Relaxed structures from a DFT study of the etch step *Ni + *F → NiF(g) (the Ni is an adatom, and takes F from the terrace) on NiAl(110) with 1.1 F per nm² on its terrace

They can include metastable forms and reference structures, such as a clean host or a free molecule. Learned potentials proposed many of the starting structures, and made any amorphous part.

A slab (32 Al, 1 F and 33 Ni atoms), relaxed in r2SCAN+rVV10 with the first 32 atoms held:
66
Lattice="11.4299 0 0 -5.7149 8.0822 0 0 0 20" pbc="T T F"
Al 1.429 0 6
Al 4.286 0 6
Al 7.144 0 6
Al 10.001 0 6
Ni 0 2.021 6
Ni 2.857 2.021 6
Ni 5.715 2.021 6
Ni 8.572 2.021 6
Al -1.429 4.041 6
Al 1.429 4.041 6
Al 4.286 4.041 6
Al 7.144 4.041 6
Ni -2.857 6.062 6
Ni 0 6.062 6
Ni 2.857 6.062 6
Ni 5.715 6.062 6
Ni 0 0 8.021
Ni 2.857 0 8.021
Ni 5.715 0 8.021
Ni 8.572 0 8.021
Al -1.429 2.021 8.021
Al 1.429 2.021 8.021
Al 4.286 2.021 8.021
Al 7.144 2.021 8.021
Ni -2.857 4.041 8.021
Ni 0 4.041 8.021
Ni 2.858 4.041 8.021
Ni 5.715 4.041 8.021
Al -4.286 6.062 8.021
Al -1.429 6.062 8.021
Al 1.429 6.062 8.021
Al 4.286 6.062 8.021
Al 1.426 0.013 10.014
Al 10.003 0.001 10.033
Ni 0.004 2.033 10.024
Ni 2.856 2.041 10.024
Ni 5.733 2.014 9.997
Ni 8.553 1.999 9.999
Al -1.473 4.033 9.988
Al 4.318 4.04 10.002
Al 7.142 4.047 10.01
Ni 2.863 6.047 10.026
Ni 5.727 6.076 10
Al 1.431 8.057 10.015
Al 4.288 0.003 10.051
Al 1.434 4.046 10.096
Ni -0.031 6.045 10.085
Ni -2.843 6.077 10.063
Ni 0.012 0.028 11.931
Ni 2.812 0.028 11.914
Ni -0.213 4.036 11.916
Ni 5.752 4.035 11.927
Ni 8.524 4.041 11.913
Ni 0.048 8.066 11.914
Ni 2.851 8.067 11.93
Ni 3.076 4.034 11.978
Al 4.328 1.982 12.131
Al 7.147 2.007 12.141
Al 9.961 2.004 12.138
Al 1.426 2.068 12.146
Al 1.458 6.024 12.129
Al 4.328 6.087 12.137
Al 7.12 6.076 12.128
Al -1.463 6.079 12.458
Ni 1.388 4.065 13.535
F -1.427 6.199 14.138

A slab (32 Al, 1 F and 33 Ni atoms), relaxed in r2SCAN+rVV10 with the first 32 atoms held:
66
Lattice="11.4299 0 0 -5.7149 8.0822 0 0 0 20" pbc="T T F"
Al 1.429 0 6
Al 4.286 0 6
Al 7.144 0 6
Al 10.001 0 6
Ni 0 2.021 6
Ni 2.857 2.021 6
Ni 5.715 2.021 6
Ni 8.572 2.021 6
Al -1.429 4.041 6
Al 1.429 4.041 6
Al 4.286 4.041 6
Al 7.144 4.041 6
Ni -2.857 6.062 6
Ni 0 6.062 6
Ni 2.857 6.062 6
Ni 5.715 6.062 6
Ni 0 0 8.021
Ni 2.857 0 8.021
Ni 5.715 0 8.021
Ni 8.572 0 8.021
Al -1.429 2.021 8.021
Al 1.429 2.021 8.021
Al 4.286 2.021 8.021
Al 7.144 2.021 8.021
Ni -2.857 4.041 8.021
Ni 0 4.041 8.021
Ni 2.858 4.041 8.021
Ni 5.715 4.041 8.021
Al -4.286 6.062 8.021
Al -1.429 6.062 8.021
Al 1.429 6.062 8.021
Al 4.286 6.062 8.021
Al 1.429 0.013 10.033
Al 4.29 0.004 10.018
Al 9.997 0.003 10.018
Ni 5.727 2.011 9.996
Ni 8.56 2.01 9.996
Al -1.461 4.041 9.992
Al 4.318 4.041 9.993
Al 7.145 4.046 10.014
Ni -2.863 6.076 10.001
Ni 0.005 6.055 10.031
Ni 2.852 6.055 10.031
Ni 5.722 6.075 10
Al 1.428 8.067 10.03
Ni 0.018 2.034 10.068
Ni 2.839 2.034 10.067
Al 1.429 4.042 10.137
Ni 2.875 0.012 11.915
Ni 11.413 0.011 11.914
Ni -0.232 4.035 11.949
Ni 8.531 4.049 11.926
Ni 5.761 4.051 11.924
Ni -0.005 8.071 11.923
Ni 2.86 8.07 11.922
Ni 3.088 4.034 11.952
Al 4.344 2.002 12.129
Al 7.143 2.006 12.126
Al 9.944 2 12.127
Al -4.286 6.091 12.132
Al -1.463 6.083 12.142
Al 4.321 6.083 12.141
Al 1.429 6.061 12.191
Al 1.428 1.991 12.351
Ni 1.426 4.156 13.536
F 1.404 2.233 14.11

A slab (32 Al, 1 F and 33 Ni atoms), relaxed in r2SCAN+rVV10 with the first 32 atoms held:
66
Lattice="11.4299 0 0 -5.7149 8.0822 0 0 0 20" pbc="T T F"
Al 1.429 0 6
Al 4.286 0 6
Al 7.144 0 6
Al 10.001 0 6
Ni 0 2.021 6
Ni 2.857 2.021 6
Ni 5.715 2.021 6
Ni 8.572 2.021 6
Al -1.429 4.041 6
Al 1.429 4.041 6
Al 4.286 4.041 6
Al 7.144 4.041 6
Ni -2.857 6.062 6
Ni 0 6.062 6
Ni 2.857 6.062 6
Ni 5.715 6.062 6
Ni 0 0 8.021
Ni 2.857 0 8.021
Ni 5.715 0 8.021
Ni 8.572 0 8.021
Al -1.429 2.021 8.021
Al 1.429 2.021 8.021
Al 4.286 2.021 8.021
Al 7.144 2.021 8.021
Ni -2.857 4.041 8.021
Ni 0 4.041 8.021
Ni 2.858 4.041 8.021
Ni 5.715 4.041 8.021
Al -4.286 6.062 8.021
Al -1.429 6.062 8.021
Al 1.429 6.062 8.021
Al 4.286 6.062 8.021
Al 1.428 0.013 10.033
Al 4.29 0.004 10.018
Al 9.997 0.004 10.019
Ni 5.728 2.011 9.996
Ni 8.56 2.011 9.997
Al -1.46 4.042 9.993
Al 4.318 4.041 9.992
Al 7.143 4.046 10.015
Ni -2.864 6.076 10
Ni 0.007 6.056 10.03
Ni 2.853 6.055 10.031
Ni 5.72 6.076 10.001
Al 1.429 8.067 10.029
Ni 0.018 2.034 10.066
Ni 2.84 2.034 10.068
Al 1.428 4.042 10.138
Ni 2.874 0.012 11.914
Ni 11.413 0.012 11.915
Ni 3.089 4.035 11.949
Ni 5.755 4.049 11.926
Ni 8.53 4.049 11.924
Ni 0 8.07 11.921
Ni 2.859 8.07 11.922
Ni -0.232 4.033 11.953
Al 4.344 1.999 12.126
Al 7.145 2.007 12.126
Al 9.944 2.001 12.13
Al -4.285 6.09 12.132
Al -1.464 6.083 12.142
Al 4.32 6.084 12.141
Al 1.429 6.06 12.192
Al 1.429 1.99 12.351
Ni 1.429 4.155 13.536
F 1.456 2.233 14.11

A slab (32 Al, 1 F and 33 Ni atoms, net moment 0.8 μB), relaxed in r2SCAN+rVV10 with the first 32 atoms held:
66
Lattice="11.4299 0 0 -5.7149 8.0822 0 0 0 20" pbc="T T F"
Al 1.429 0 6
Al 4.286 0 6
Al 7.144 0 6
Al 10.001 0 6
Ni 0 2.021 6
Ni 2.857 2.021 6
Ni 5.715 2.021 6
Ni 8.572 2.021 6
Al -1.429 4.041 6
Al 1.429 4.041 6
Al 4.286 4.041 6
Al 7.144 4.041 6
Ni -2.857 6.062 6
Ni 0 6.062 6
Ni 2.857 6.062 6
Ni 5.715 6.062 6
Ni 0 0 8.021
Ni 2.857 0 8.021
Ni 5.715 0 8.021
Ni 8.572 0 8.021
Al -1.429 2.021 8.021
Al 1.429 2.021 8.021
Al 4.286 2.021 8.021
Al 7.144 2.021 8.021
Ni -2.857 4.041 8.021
Ni 0 4.041 8.021
Ni 2.858 4.041 8.021
Ni 5.715 4.041 8.021
Al -4.286 6.062 8.021
Al -1.429 6.062 8.021
Al 1.429 6.062 8.021
Al 4.286 6.062 8.021
Al 1.427 0.014 10.016
Al 4.288 0.004 10.05
Al 10.003 0.002 10.032
Ni 0.002 2.033 10.023
Ni 2.859 2.042 10.024
Ni 5.733 2.015 9.998
Ni 8.552 2 10
Al -1.474 4.032 9.985
Al 4.318 4.041 9.999
Al 7.142 4.048 10.01
Ni 2.863 6.047 10.026
Ni 5.727 6.076 10
Al 1.43 8.058 10.014
Al 1.435 4.046 10.1
Ni -0.032 6.045 10.086
Ni -2.84 6.077 10.062
Ni 0.009 0.03 11.929
Ni 2.819 0.024 11.916
Ni -0.222 4.038 11.915
Ni 5.752 4.037 11.925
Ni 8.523 4.043 11.913
Ni 0.045 8.068 11.915
Ni 2.848 8.069 11.929
Ni 3.086 4.036 11.982
Al 4.329 1.982 12.135
Al 7.145 2.01 12.14
Al 9.963 2.004 12.139
Al 1.426 2.061 12.142
Al 1.457 6.026 12.124
Al 4.331 6.092 12.139
Al 7.121 6.081 12.129
Al -1.461 6.084 12.471
Ni 1.39 4.062 13.528
F -1.402 6.154 14.152

A slab (32 Al and 32 Ni atoms), relaxed in r2SCAN+rVV10 with the first 32 atoms held:
64
Lattice="11.4299 0 0 -5.7149 8.0822 0 0 0 20" pbc="T T F"
Al 1.429 0 6
Al 4.286 0 6
Al 7.144 0 6
Al 10.001 0 6
Ni 0 2.021 6
Ni 2.857 2.021 6
Ni 5.715 2.021 6
Ni 8.572 2.021 6
Al -1.429 4.041 6
Al 1.429 4.041 6
Al 4.286 4.041 6
Al 7.144 4.041 6
Ni -2.857 6.062 6
Ni 0 6.062 6
Ni 2.857 6.062 6
Ni 5.715 6.062 6
Ni 0 0 8.021
Ni 2.857 0 8.021
Ni 5.715 0 8.021
Ni 8.572 0 8.021
Al -1.429 2.021 8.021
Al 1.429 2.021 8.021
Al 4.286 2.021 8.021
Al 7.144 2.021 8.021
Ni -2.857 4.041 8.021
Ni 0 4.041 8.021
Ni 2.858 4.041 8.021
Ni 5.715 4.041 8.021
Al -4.286 6.062 8.021
Al -1.429 6.062 8.021
Al 1.429 6.062 8.021
Al 4.286 6.062 8.021
Al 1.429 0 10.039
Al 4.286 0.001 10.038
Al 7.143 0 10.039
Al 10.001 0 10.038
Ni 0 2.02 10.01
Ni 2.857 2.021 10.01
Ni 5.715 2.021 10.011
Ni 8.572 2.02 10.01
Al -1.429 4.04 10.038
Al 1.428 4.041 10.038
Al 4.286 4.041 10.039
Al 7.144 4.041 10.038
Ni -2.857 6.061 10.011
Ni -0.001 6.062 10.011
Ni 2.857 6.061 10.011
Ni 5.716 6.061 10.011
Ni 0 0 11.941
Ni 2.859 0 11.942
Ni 5.713 0 11.942
Ni 8.573 0 11.941
Ni -2.856 4.041 11.941
Ni -0.001 4.041 11.941
Ni 2.856 4.041 11.942
Ni 5.716 4.041 11.941
Al -1.429 2.02 12.134
Al 1.429 2.02 12.133
Al 4.286 2.021 12.134
Al 7.144 2.02 12.133
Al -4.286 6.062 12.134
Al -1.429 6.061 12.135
Al 1.428 6.062 12.134
Al 4.286 6.061 12.133

A molecule (1 F and 1 Ni atoms, net moment 1 μB), relaxed in r2SCAN+rVV10:
2
pbc="F F F"
Ni 0.725 -0.423 -0.179
F -0.725 0.423 0.179

A slab (32 Al, 1 F and 33 Ni atoms, net moment 0.8 μB), relaxed in r2SCAN+rVV10 with the first 32 atoms held:
66
Lattice="11.4299 0 0 -5.7149 8.0822 0 0 0 20" pbc="T T F"
Al 1.429 0 6
Al 4.286 0 6
Al 7.144 0 6
Al 10.001 0 6
Ni 0 2.021 6
Ni 2.857 2.021 6
Ni 5.715 2.021 6
Ni 8.572 2.021 6
Al -1.429 4.041 6
Al 1.429 4.041 6
Al 4.286 4.041 6
Al 7.144 4.041 6
Ni -2.857 6.062 6
Ni 0 6.062 6
Ni 2.857 6.062 6
Ni 5.715 6.062 6
Ni 0 0 8.021
Ni 2.857 0 8.021
Ni 5.715 0 8.021
Ni 8.572 0 8.021
Al -1.429 2.021 8.021
Al 1.429 2.021 8.021
Al 4.286 2.021 8.021
Al 7.144 2.021 8.021
Ni -2.857 4.041 8.021
Ni 0 4.041 8.021
Ni 2.858 4.041 8.021
Ni 5.715 4.041 8.021
Al -4.286 6.062 8.021
Al -1.429 6.062 8.021
Al 1.429 6.062 8.021
Al 4.286 6.062 8.021
Al 1.425 0.004 10.018
Al 4.286 0.013 10.032
Al 7.147 0.004 10.018
Ni -0.012 2.013 9.997
Ni 8.585 2.013 9.997
Al -1.429 4.046 10.016
Al 1.398 4.041 9.99
Al 7.175 4.042 9.99
Ni -2.85 6.074 10.001
Ni -0.006 6.074 10.001
Ni 2.861 6.055 10.031
Ni 5.71 6.056 10.03
Al 4.286 8.069 10.029
Ni 2.875 2.035 10.068
Ni 5.698 2.035 10.067
Al 4.287 4.043 10.138
Ni 2.842 0.01 11.914
Ni 5.731 0.009 11.914
Ni -2.821 4.048 11.925
Ni -0.038 4.048 11.924
Ni 2.855 8.072 11.921
Ni 5.717 8.074 11.921
Ni 2.624 4.037 11.951
Ni 5.95 4.037 11.953
Al 1.375 1.999 12.129
Al 7.198 1.998 12.131
Al 9.999 2.007 12.125
Al -4.253 6.087 12.143
Al -1.43 6.088 12.133
Al 1.396 6.086 12.142
Al 4.286 6.065 12.185
Al 4.287 1.99 12.342
Ni 4.286 4.16 13.54
F 4.286 2.238 14.101

A slab (32 Al, 1 F and 33 Ni atoms, net moment 1.2 μB), relaxed in r2SCAN+rVV10 with the first 32 atoms held:
66
Lattice="11.4299 0 0 -5.7149 8.0822 0 0 0 20" pbc="T T F"
Al 1.429 0 6
Al 4.286 0 6
Al 7.144 0 6
Al 10.001 0 6
Ni 0 2.021 6
Ni 2.857 2.021 6
Ni 5.715 2.021 6
Ni 8.572 2.021 6
Al -1.429 4.041 6
Al 1.429 4.041 6
Al 4.286 4.041 6
Al 7.144 4.041 6
Ni -2.857 6.062 6
Ni 0 6.062 6
Ni 2.857 6.062 6
Ni 5.715 6.062 6
Ni 0 0 8.021
Ni 2.857 0 8.021
Ni 5.715 0 8.021
Ni 8.572 0 8.021
Al -1.429 2.021 8.021
Al 1.429 2.021 8.021
Al 4.286 2.021 8.021
Al 7.144 2.021 8.021
Ni -2.857 4.041 8.021
Ni 0 4.041 8.021
Ni 2.858 4.041 8.021
Ni 5.715 4.041 8.021
Al -4.286 6.062 8.021
Al -1.429 6.062 8.021
Al 1.429 6.062 8.021
Al 4.286 6.062 8.021
Al 1.406 0.004 10.006
Ni -0.003 2.021 10.012
Ni 5.694 2.016 10.044
Ni 8.559 2.016 10.016
Al -1.442 4.037 10.022
Al 1.437 4.041 10.029
Al 4.291 4.042 10.028
Al 7.132 4.031 10.04
Ni 0.01 6.05 9.997
Ni -2.872 6.058 10.005
Ni 2.867 6.072 10.008
Ni 5.717 6.062 10.02
Al -1.402 8.072 10.007
Al 1.433 8.081 10.029
Al 10.015 0.002 10.071
Ni 2.891 2.009 10.063
Ni -2.842 7.959 11.833
Ni 8.563 4.026 11.937
Ni -0.034 4.062 11.913
Ni 2.892 4.053 11.912
Ni 0.005 8.077 11.921
Ni 2.836 8.077 11.947
Ni 0.077 0 12.011
Ni 5.683 4.013 11.95
Al 7.13 2.013 12.144
Al 9.989 2.01 12.124
Al 1.38 2.097 12.071
Al -1.421 6.042 12.122
Al 1.43 6.052 12.126
Al 4.295 6.073 12.143
Al 7.133 6.02 12.164
Al 4.248 1.987 12.462
Ni 2.154 0.712 13.774
F 3.8 1.734 14.186

A slab (32 Al, 1 F and 33 Ni atoms, net moment 1.2 μB), relaxed in r2SCAN+rVV10 with the first 32 atoms held:
66
Lattice="11.4299 0 0 -5.7149 8.0822 0 0 0 20" pbc="T T F"
Al 1.429 0 6
Al 4.286 0 6
Al 7.144 0 6
Al 10.001 0 6
Ni 0 2.021 6
Ni 2.857 2.021 6
Ni 5.715 2.021 6
Ni 8.572 2.021 6
Al -1.429 4.041 6
Al 1.429 4.041 6
Al 4.286 4.041 6
Al 7.144 4.041 6
Ni -2.857 6.062 6
Ni 0 6.062 6
Ni 2.857 6.062 6
Ni 5.715 6.062 6
Ni 0 0 8.021
Ni 2.857 0 8.021
Ni 5.715 0 8.021
Ni 8.572 0 8.021
Al -1.429 2.021 8.021
Al 1.429 2.021 8.021
Al 4.286 2.021 8.021
Al 7.144 2.021 8.021
Ni -2.857 4.041 8.021
Ni 0 4.041 8.021
Ni 2.858 4.041 8.021
Ni 5.715 4.041 8.021
Al -4.286 6.062 8.021
Al -1.429 6.062 8.021
Al 1.429 6.062 8.021
Al 4.286 6.062 8.021
Al 1.43 0 10.037
Al 4.286 0.016 10.032
Al 7.145 0 10.035
Ni -0.012 2.007 10.007
Ni 2.856 2.033 10.029
Ni 5.717 2.032 10.029
Ni 8.585 2.007 10.008
Al -1.428 4.041 10.027
Al 1.4 4.041 10.011
Al 7.172 4.041 10.013
Ni 2.856 6.049 10.03
Ni -2.845 6.075 10.008
Ni -0.012 6.075 10.007
Ni 5.717 6.05 10.03
Al 4.286 8.066 10.032
Al 4.287 4.041 10.081
Ni 2.867 0.022 11.939
Ni 5.709 0.017 11.932
Ni -2.827 4.041 11.936
Ni -0.026 4.04 11.938
Ni 2.867 8.061 11.936
Ni 5.706 8.062 11.934
Ni 2.71 4.042 11.953
Ni 5.86 4.042 11.955
Al 1.396 2.002 12.14
Al 7.177 2.002 12.14
Al 10.001 2.006 12.144
Al -4.252 6.08 12.141
Al -1.428 6.076 12.145
Al 1.396 6.079 12.14
Al 4.289 2.049 12.158
Al 4.288 6.028 12.163
Ni 4.28 4.029 13.675
F 4.233 3.961 15.4
